Relaxed structures from a DFT study of Ga2O3 (C2/m); β-gallia-type structure, axes b < c < a, β = 104°, in biaxial tension in (100)

They can include metastable forms, forms that only their symmetry keeps from distorting, and reference structures, such as a clean host or a free molecule. Many lattices were held, and may come from another functional.

The crystal (Ga2O3), relaxed in r2SCAN with its biaxial tensile strain held at 0.8% and its other strains free:
{"group": "C2/m", "cell": {"a": 12.177, "b": 3.069, "c": 5.864, "beta": 104.16}, "sites": [["Ga", "4i", 0.0918, 0, 0.796], ["Ga", "4i", 0.1583, 0.5, 0.3142], ["O", "4i", 0.0051, 0.5, 0.7447], ["O", "4i", 0.1645, 0, 0.1108], ["O", "4i", 0.173, 0, 0.5626]]}

The crystal (Ga2O3), relaxed in r2SCAN with its biaxial tensile strain held at 2% and its other strains free:
{"group": "C2/m", "cell": {"a": 12.032, "b": 3.106, "c": 5.934, "beta": 104.7}, "sites": [["Ga", "4i", 0.0935, 0, 0.7974], ["Ga", "4i", 0.1579, 0.5, 0.3137], ["O", "4i", 0.0069, 0.5, 0.7461], ["O", "4i", 0.1645, 0, 0.1126], ["O", "4i", 0.1725, 0, 0.5618]]}

The crystal (Ga2O3), relaxed in r2SCAN with its biaxial tensile strain held at 4% and its other strains free:
{"group": "C2/m", "cell": {"a": 11.792, "b": 3.167, "c": 6.05, "beta": 105.5}, "sites": [["Ga", "4i", 0.096, 0, 0.8006], ["Ga", "4i", 0.1574, 0.5, 0.313], ["O", "4i", 0.0099, 0.5, 0.7489], ["O", "4i", 0.1644, 0, 0.1154], ["O", "4i", 0.1715, 0, 0.5613]]}

The crystal (Ga2O3), relaxed in r2SCAN with its biaxial tensile strain held at 6% and its other strains free:
{"group": "C2/m", "cell": {"a": 11.569, "b": 3.228, "c": 6.167, "beta": 106.35}, "sites": [["Ga", "4i", 0.0985, 0, 0.8028], ["Ga", "4i", 0.1569, 0.5, 0.3111], ["O", "4i", 0.0128, 0.5, 0.7519], ["O", "4i", 0.1645, 0, 0.1169], ["O", "4i", 0.1704, 0, 0.5611]]}

The crystal (Ga2O3), relaxed in r2SCAN with its biaxial tensile strain held at 8% and its other strains free:
{"group": "C2/m", "cell": {"a": 11.419, "b": 3.289, "c": 6.283, "beta": 107.16}, "sites": [["Ga", "4i", 0.0975, 0, 0.8014], ["Ga", "4i", 0.1576, 0.5, 0.3029], ["O", "4i", 0.013, 0.5, 0.7526], ["O", "4i", 0.1623, 0, 0.1142], ["O", "4i", 0.1702, 0, 0.5652]]}

The crystal (Ga2O3), relaxed in r2SCAN with its biaxial tensile strain held at 10% and its other strains free:
{"group": "C2/m", "cell": {"a": 11.416, "b": 3.349, "c": 6.4, "beta": 107.72}, "sites": [["Ga", "4i", 0.0872, 0, 0.7887], ["Ga", "4i", 0.1609, 0.5, 0.2709], ["O", "4i", 0.0048, 0.5, 0.746], ["O", "4i", 0.154, 0, 0.0976], ["O", "4i", 0.1732, 0, 0.5846]]}

The crystal (Ga2O3), relaxed in r2SCAN with its biaxial tensile strain held at 9.5% and its other strains free:
{"group": "C2/m", "cell": {"a": 11.398, "b": 3.334, "c": 6.37, "beta": 107.71}, "sites": [["Ga", "4i", 0.0918, 0, 0.7938], ["Ga", "4i", 0.1595, 0.5, 0.2843], ["O", "4i", 0.0087, 0.5, 0.7486], ["O", "4i", 0.1569, 0, 0.1046], ["O", "4i", 0.172, 0, 0.5763]]}

The crystal (Ga2O3), relaxed in r2SCAN with its biaxial tensile strain held at 9.25% and its other strains free:
{"group": "C2/m", "cell": {"a": 11.4, "b": 3.327, "c": 6.356, "beta": 107.67}, "sites": [["Ga", "4i", 0.0932, 0, 0.2955], ["Ga", "4i", 0.1591, 0.5, 0.7888], ["O", "4i", 0.0099, 0.5, 0.2494], ["O", "4i", 0.1579, 0, 0.6069], ["O", "4i", 0.1716, 0, 0.0736]]}

The crystal (Ga2O3), relaxed in r2SCAN with its biaxial tensile strain held at 9% and its other strains free:
{"group": "C2/m", "cell": {"a": 11.397, "b": 3.319, "c": 6.341, "beta": 107.57}, "sites": [["Ga", "4i", 0.0943, 0, 0.7969], ["Ga", "4i", 0.1587, 0.5, 0.2922], ["O", "4i", 0.0108, 0.5, 0.7504], ["O", "4i", 0.1591, 0, 0.1087], ["O", "4i", 0.1712, 0, 0.5714]]}

The crystal (Ga2O3), relaxed in r2SCAN with its biaxial tensile strain held at 8.61% and its other strains free:
{"group": "C2/m", "cell": {"a": 11.411, "b": 3.307, "c": 6.319, "beta": 107.45}, "sites": [["Ga", "4i", 0.0956, 0, 0.2984], ["Ga", "4i", 0.1582, 0.5, 0.7964], ["O", "4i", 0.0117, 0.5, 0.2509], ["O", "4i", 0.1601, 0, 0.6107], ["O", "4i", 0.171, 0, 0.069]]}

The crystal (Ga2O3), relaxed in PBEsol with its biaxial tensile strain held at 0.8% and its other strains free:
{"group": "C2/m", "cell": {"a": 12.187, "b": 3.076, "c": 5.862, "beta": 104.06}, "sites": [["Ga", "4i", 0.0918, 0, 0.2967], ["Ga", "4i", 0.1585, 0.5, 0.8144], ["O", "4i", 0.0051, 0.5, 0.2451], ["O", "4i", 0.1656, 0, 0.6113], ["O", "4i", 0.1728, 0, 0.0619]]}

The crystal (Ga2O3), relaxed in PBEsol with its biaxial tensile strain held at 2% and its other strains free:
{"group": "C2/m", "cell": {"a": 12.034, "b": 3.113, "c": 5.932, "beta": 104.59}, "sites": [["Ga", "4i", 0.0937, 0, 0.7986], ["Ga", "4i", 0.158, 0.5, 0.3142], ["O", "4i", 0.0071, 0.5, 0.7468], ["O", "4i", 0.1657, 0, 0.1136], ["O", "4i", 0.1722, 0, 0.5609]]}

The crystal (Ga2O3), relaxed in PBEsol with its biaxial tensile strain held at 4% and its other strains free:
{"group": "C2/m", "cell": {"a": 11.795, "b": 3.174, "c": 6.048, "beta": 105.46}, "sites": [["Ga", "4i", 0.0965, 0, 0.3014], ["Ga", "4i", 0.1574, 0.5, 0.8133], ["O", "4i", 0.0102, 0.5, 0.2497], ["O", "4i", 0.1659, 0, 0.6164], ["O", "4i", 0.1711, 0, 0.0599]]}

The crystal (Ga2O3), relaxed in PBEsol with its biaxial tensile strain held at 6% and its other strains free:
{"group": "C2/m", "cell": {"a": 11.564, "b": 3.235, "c": 6.165, "beta": 106.3}, "sites": [["Ga", "4i", 0.099, 0, 0.8037], ["Ga", "4i", 0.157, 0.5, 0.3115], ["O", "4i", 0.0132, 0.5, 0.7529], ["O", "4i", 0.1662, 0, 0.1181], ["O", "4i", 0.1698, 0, 0.5594]]}

The crystal (Ga2O3), relaxed in PBEsol with its biaxial tensile strain held at 8% and its other strains free:
{"group": "C2/m", "cell": {"a": 11.403, "b": 3.296, "c": 6.281, "beta": 107.13}, "sites": [["Ga", "4i", 0.0991, 0, 0.3034], ["Ga", "4i", 0.1572, 0.5, 0.8059], ["O", "4i", 0.0143, 0.5, 0.2539], ["O", "4i", 0.1645, 0, 0.6167], ["O", "4i", 0.1693, 0, 0.0618]]}

The crystal (Ga2O3), relaxed in PBEsol with its biaxial tensile strain held at 10% and its other strains free:
{"group": "C2/m", "cell": {"a": 11.361, "b": 3.357, "c": 6.397, "beta": 107.92}, "sites": [["Ga", "4i", 0.0921, 0, 0.7945], ["Ga", "4i", 0.1595, 0.5, 0.2829], ["O", "4i", 0.0094, 0.5, 0.7496], ["O", "4i", 0.1574, 0, 0.1052], ["O", "4i", 0.1713, 0, 0.5755]]}

The crystal (Ga2O3), relaxed in PBEsol with its biaxial tensile strain held at 8.76% and its other strains free:
{"group": "C2/m", "cell": {"a": 11.358, "b": 3.319, "c": 6.325, "beta": 107.44}, "sites": [["Ga", "4i", 0.098, 0, 0.802], ["Ga", "4i", 0.1577, 0.5, 0.3011], ["O", "4i", 0.0138, 0.5, 0.7538], ["O", "4i", 0.163, 0, 0.1145], ["O", "4i", 0.1695, 0, 0.5646]]}

The crystal (Ga2O3), relaxed in PBEsol with its biaxial tensile strain held at 9.69% and its other strains free:
{"group": "C2/m", "cell": {"a": 11.345, "b": 3.347, "c": 6.379, "beta": 107.83}, "sites": [["Ga", "4i", 0.0948, 0, 0.798], ["Ga", "4i", 0.1586, 0.5, 0.2905], ["O", "4i", 0.0116, 0.5, 0.7516], ["O", "4i", 0.1596, 0, 0.1093], ["O", "4i", 0.1705, 0, 0.571]]}

The crystal (Ga2O3), relaxed in PBEsol with its biaxial tensile strain held at 9.38% and its other strains free:
{"group": "C2/m", "cell": {"a": 11.349, "b": 3.338, "c": 6.361, "beta": 107.7}, "sites": [["Ga", "4i", 0.0959, 0, 0.7993], ["Ga", "4i", 0.1584, 0.5, 0.2941], ["O", "4i", 0.0124, 0.5, 0.7525], ["O", "4i", 0.1608, 0, 0.1111], ["O", "4i", 0.1701, 0, 0.5687]]}

The crystal (Ga2O3), relaxed in RPBE with its biaxial tensile strain held at 0.8% and its other strains free:
{"group": "C2/m", "cell": {"a": 12.503, "b": 3.136, "c": 5.979, "beta": 104.0}, "sites": [["Ga", "4i", 0.0905, 0, 0.2958], ["Ga", "4i", 0.1581, 0.5, 0.814], ["O", "4i", 0.0052, 0.5, 0.2435], ["O", "4i", 0.1623, 0, 0.6105], ["O", "4i", 0.1738, 0, 0.0652]]}

The crystal (Ga2O3), relaxed in RPBE with its biaxial tensile strain held at 2% and its other strains free:
{"group": "C2/m", "cell": {"a": 12.354, "b": 3.173, "c": 6.05, "beta": 104.5}, "sites": [["Ga", "4i", 0.0918, 0, 0.797], ["Ga", "4i", 0.158, 0.5, 0.3128], ["O", "4i", 0.0066, 0.5, 0.7442], ["O", "4i", 0.162, 0, 0.1118], ["O", "4i", 0.1736, 0, 0.5653]]}

The crystal (Ga2O3), relaxed in RPBE with its biaxial tensile strain held at 4% and its other strains free:
{"group": "C2/m", "cell": {"a": 12.129, "b": 3.235, "c": 6.168, "beta": 105.28}, "sites": [["Ga", "4i", 0.0932, 0, 0.2982], ["Ga", "4i", 0.158, 0.5, 0.8092], ["O", "4i", 0.0083, 0.5, 0.2455], ["O", "4i", 0.1612, 0, 0.6124], ["O", "4i", 0.1733, 0, 0.0665]]}

The crystal (Ga2O3), relaxed in RPBE with its biaxial tensile strain held at 6% and its other strains free:
{"group": "C2/m", "cell": {"a": 11.938, "b": 3.297, "c": 6.287, "beta": 105.97}, "sites": [["Ga", "4i", 0.0932, 0, 0.7979], ["Ga", "4i", 0.1584, 0.5, 0.3022], ["O", "4i", 0.0088, 0.5, 0.746], ["O", "4i", 0.1594, 0, 0.1105], ["O", "4i", 0.1734, 0, 0.5703]]}

The crystal (Ga2O3), relaxed in RPBE with its biaxial tensile strain held at 8% and its other strains free:
{"group": "C2/m", "cell": {"a": 11.825, "b": 3.36, "c": 6.406, "beta": 106.38}, "sites": [["Ga", "4i", 0.0885, 0, 0.2914], ["Ga", "4i", 0.1602, 0.5, 0.7809], ["O", "4i", 0.0048, 0.5, 0.2428], ["O", "4i", 0.1544, 0, 0.6006], ["O", "4i", 0.1756, 0, 0.0836]]}

The crystal (Ga2O3), relaxed in RPBE with its biaxial tensile strain held at 5% and its other strains free:
{"group": "C2/m", "cell": {"a": 12.031, "b": 3.266, "c": 6.228, "beta": 105.64}, "sites": [["Ga", "4i", 0.0933, 0, 0.7982], ["Ga", "4i", 0.1581, 0.5, 0.3061], ["O", "4i", 0.0087, 0.5, 0.7458], ["O", "4i", 0.1603, 0, 0.1118], ["O", "4i", 0.1733, 0, 0.5682]]}

The crystal (Ga2O3), relaxed in RPBE with its biaxial tensile strain held at 7.4% and its other strains free:
{"group": "C2/m", "cell": {"a": 11.851, "b": 3.341, "c": 6.37, "beta": 106.36}, "sites": [["Ga", "4i", 0.091, 0, 0.2945], ["Ga", "4i", 0.1593, 0.5, 0.7903], ["O", "4i", 0.007, 0.5, 0.2443], ["O", "4i", 0.1564, 0, 0.6054], ["O", "4i", 0.1746, 0, 0.0777]]}

The crystal (Ga2O3), relaxed in RPBE with its biaxial tensile strain held at 6.8% and its other strains free:
{"group": "C2/m", "cell": {"a": 11.883, "b": 3.322, "c": 6.334, "beta": 106.23}, "sites": [["Ga", "4i", 0.0923, 0, 0.7963], ["Ga", "4i", 0.1588, 0.5, 0.2964], ["O", "4i", 0.0081, 0.5, 0.7453], ["O", "4i", 0.1579, 0, 0.1082], ["O", "4i", 0.1739, 0, 0.5739]]}
